Relaxed surfaces of Mn3P (I-4)

Miller indices refer to the conventional cell with roughly a = 9.4 Å, c = 4.7 Å. A slab's termination, or an adsorbate's site, needn't be the most stable one. Unless it was free, the lattice is the bulk crystal's, which may come from another functional.

A (110) slab (48 Mn and 16 P atoms), relaxed in r2SCAN:
64
Lattice="4.6714 0 0 0 13.4038 0 0 0 26.3008" pbc="T T F"
Mn 3.541 0.007 7.165
Mn 1.205 6.709 7.165
P 2.215 1.955 7.389
Mn 4.568 2.446 7.435
P 4.55 8.657 7.389
Mn 2.232 9.148 7.435
Mn 2.281 4.312 7.603
Mn 4.617 11.014 7.603
P 4.595 4.795 7.664
P 2.26 11.497 7.664
Mn 1.131 0.053 8.522
Mn 3.467 6.755 8.522
Mn 1.202 2.721 9.618
Mn 3.538 9.423 9.618
Mn 3.572 1.336 9.684
Mn 1.237 8.038 9.684
Mn 3.541 4.123 9.902
Mn 1.192 5.521 9.854
Mn 1.205 10.825 9.902
Mn 3.528 12.223 9.854
Mn 1.158 0.184 11.027
Mn 3.494 6.886 11.027
P 2.427 2.225 11.602
P 0.091 8.927 11.602
Mn 0.074 2.61 11.977
P 4.654 4.997 11.999
Mn 2.409 9.312 11.977
P 2.318 11.699 11.999
Mn 2.333 4.527 12.298
Mn 4.669 11.229 12.298
Mn 3.563 0.266 12.494
Mn 1.228 6.967 12.494
Mn 3.563 6.436 13.806
Mn 1.228 13.138 13.806
Mn 2.333 2.175 14.003
Mn 4.669 8.877 14.003
P 4.654 1.705 14.302
Mn 0.074 4.091 14.324
P 2.318 8.407 14.302
Mn 2.409 10.793 14.324
P 2.427 4.477 14.699
P 0.091 11.178 14.699
Mn 1.158 6.518 15.274
Mn 3.494 13.22 15.274
Mn 1.192 1.181 16.447
Mn 3.541 2.579 16.399
Mn 3.528 7.882 16.447
Mn 1.205 9.281 16.399
Mn 3.572 5.366 16.617
Mn 1.237 12.068 16.617
Mn 1.202 3.981 16.683
Mn 3.538 10.683 16.683
Mn 1.131 6.649 17.779
Mn 3.467 13.351 17.779
P 4.595 1.907 18.637
P 2.26 8.609 18.637
Mn 2.281 2.39 18.698
Mn 4.617 9.092 18.698
Mn 4.568 4.256 18.866
P 2.215 4.747 18.912
Mn 2.232 10.958 18.866
P 4.55 11.449 18.912
Mn 3.541 6.695 19.136
Mn 1.205 13.396 19.136

A (101) slab (72 Mn and 24 P atoms), relaxed in r2SCAN with the first 36 atoms held:
96
Lattice="9.4779 0 0 0 10.5666 0 0 0 26.7566" pbc="T T F"
Mn 5.049 1.899 11.236
Mn 0.31 7.182 11.236
Mn 0.999 4.305 11.33
Mn 5.738 9.588 11.33
P 9.086 0.609 11.884
P 4.347 5.892 11.884
Mn 8.479 2.954 11.996
Mn 3.74 8.238 11.996
Mn 6.103 4.384 12.493
Mn 1.364 9.667 12.493
Mn 1.687 1.768 12.577
Mn 6.426 7.052 12.577
Mn 3.375 3.828 12.767
Mn 8.114 9.111 12.767
Mn 6.813 0.863 12.952
Mn 2.074 6.146 12.952
Mn 3.986 0.244 13.254
Mn 8.725 5.527 13.254
P 5.131 2.427 13.592
P 0.392 7.71 13.592
Mn 0.753 3.735 14.137
Mn 5.492 9.019 14.137
Mn 9.168 1.127 14.221
Mn 4.429 6.411 14.221
Mn 7.404 3.119 14.444
Mn 2.665 8.402 14.444
P 1.932 0.202 14.542
P 6.671 5.485 14.542
Mn 3.051 2.27 14.934
P 2.807 4.782 14.888
Mn 7.79 7.553 14.934
P 7.546 10.065 14.888
Mn 5.049 3.964 15.426
Mn 0.31 9.247 15.426
Mn 5.738 1.087 15.52
Mn 0.999 6.37 15.52
Mn 1.164 2.3 7.27
Mn 5.903 7.584 7.27
P 4.296 3.794 7.659
P 9.035 9.077 7.659
Mn 8.549 0.874 7.974
Mn 3.81 6.158 7.974
Mn 6.455 5.015 8.245
Mn 1.716 10.298 8.245
Mn 6.177 2.298 8.253
Mn 1.438 7.581 8.253
Mn 3.38 1.758 8.605
Mn 8.119 7.041 8.605
Mn 2.178 4.146 8.798
Mn 6.917 9.429 8.798
Mn 8.708 3.523 8.98
Mn 3.969 8.806 8.98
P 5.17 0.356 9.305
P 0.431 5.639 9.305
Mn 0.763 1.702 9.925
Mn 5.502 6.985 9.925
Mn 4.456 4.337 10.057
Mn 9.195 9.62 10.057
Mn 7.372 1.058 10.288
Mn 2.633 6.341 10.288
P 6.674 3.414 10.368
P 1.935 8.697 10.368
Mn 3.078 0.185 10.719
P 2.83 2.722 10.72
Mn 7.817 5.468 10.719
P 7.569 8.005 10.72
P 9.092 2.662 16.057
P 4.353 7.946 16.057
Mn 8.482 5.021 16.215
Mn 3.743 10.304 16.215
Mn 1.387 1.159 16.738
Mn 6.126 6.443 16.738
Mn 1.694 3.831 16.764
Mn 6.433 9.115 16.764
Mn 8.119 0.627 16.961
Mn 3.38 5.91 16.961
Mn 6.775 2.914 17.257
Mn 2.036 8.197 17.257
Mn 3.914 2.329 17.365
Mn 8.653 7.612 17.365
P 5.12 4.442 17.935
P 0.381 9.725 17.935
Mn 5.53 0.511 18.239
Mn 0.791 5.795 18.239
Mn 9.216 3.252 18.376
Mn 4.477 8.535 18.376
Mn 7.486 5.218 18.73
Mn 2.747 10.501 18.73
P 1.964 2.286 18.927
P 6.703 7.569 18.927
P 7.534 1.59 19.192
Mn 2.921 4.442 19.156
P 2.795 6.873 19.192
Mn 7.66 9.725 19.156
Mn 0.257 0.833 19.606
Mn 4.996 6.117 19.606

A (001) slab (72 Mn and 24 P atoms, net moment 2.4 μB), relaxed in r2SCAN:
96
Lattice="9.4779 0 0 0 9.4779 0 0 0 28.4043" pbc="T T F"
Mn 0.335 3.406 7.117
Mn 9.143 6.072 7.117
P 7.527 4.266 7.16
P 1.951 5.212 7.16
Mn 7.837 2.051 8.217
Mn 2.777 3.1 8.249
Mn 6.701 6.378 8.249
Mn 1.64 7.427 8.217
Mn 1.059 0.786 8.379
Mn 8.419 8.692 8.379
Mn 5.564 3.742 8.513
Mn 3.914 5.736 8.513
Mn 4.416 1.427 9.444
Mn 5.062 8.05 9.444
P 6.602 0.416 9.451
P 0.419 2.839 9.465
P 9.059 6.639 9.465
P 2.876 9.062 9.451
Mn 8.101 4.419 9.561
Mn 1.377 5.059 9.561
Mn 3.749 3.966 10.641
Mn 5.729 5.512 10.641
Mn 8.7 1.009 10.706
Mn 2.068 1.672 10.725
Mn 6.449 2.604 10.672
Mn 3.029 6.874 10.672
Mn 7.41 7.806 10.725
Mn 0.778 8.469 10.706
P 4.359 1.915 11.816
Mn 0.313 3.382 11.814
Mn 9.165 6.095 11.814
P 5.119 7.563 11.816
Mn 6.125 0.304 11.906
P 7.538 4.328 11.91
P 1.94 5.15 11.91
Mn 3.353 9.174 11.906
Mn 1.005 0.748 13.029
Mn 7.793 2.068 13.007
Mn 2.669 3.067 13.041
Mn 6.809 6.411 13.041
Mn 1.685 7.41 13.007
Mn 8.473 8.73 13.029
Mn 5.492 3.737 13.074
Mn 3.985 5.741 13.074
P 0.403 2.826 14.126
P 9.075 6.652 14.126
Mn 4.417 1.366 14.156
Mn 8.112 4.417 14.248
Mn 1.366 5.061 14.248
Mn 5.061 8.112 14.156
P 6.652 0.403 14.278
P 2.826 9.075 14.278
Mn 3.737 3.985 15.331
Mn 5.741 5.492 15.331
Mn 8.73 1.005 15.375
Mn 2.068 1.685 15.397
Mn 6.411 2.669 15.363
Mn 3.067 6.809 15.363
Mn 7.41 7.793 15.397
Mn 0.748 8.473 15.375
P 4.328 1.94 16.494
Mn 0.304 3.353 16.498
Mn 9.174 6.125 16.498
P 5.15 7.538 16.494
Mn 6.095 0.313 16.59
P 7.563 4.359 16.589
P 1.915 5.119 16.589
Mn 3.382 9.165 16.59
Mn 1.009 0.778 17.698
Mn 7.806 2.068 17.68
Mn 2.604 3.029 17.732
Mn 6.874 6.449 17.732
Mn 1.672 7.41 17.68
Mn 8.469 8.7 17.698
Mn 5.512 3.749 17.763
Mn 3.966 5.729 17.763
Mn 4.419 1.377 18.843
Mn 5.059 8.101 18.843
P 6.639 0.419 18.939
P 2.839 9.059 18.939
P 0.416 2.876 18.953
Mn 8.05 4.416 18.96
Mn 1.427 5.062 18.96
P 9.062 6.602 18.953
Mn 3.742 3.914 19.891
Mn 5.736 5.564 19.891
Mn 8.692 1.059 20.025
Mn 0.786 8.419 20.025
Mn 2.051 1.64 20.188
Mn 6.378 2.777 20.156
Mn 3.1 6.701 20.156
Mn 7.427 7.837 20.188
P 4.266 1.951 21.245
P 5.212 7.527 21.245
Mn 6.072 0.335 21.287
Mn 3.406 9.143 21.287
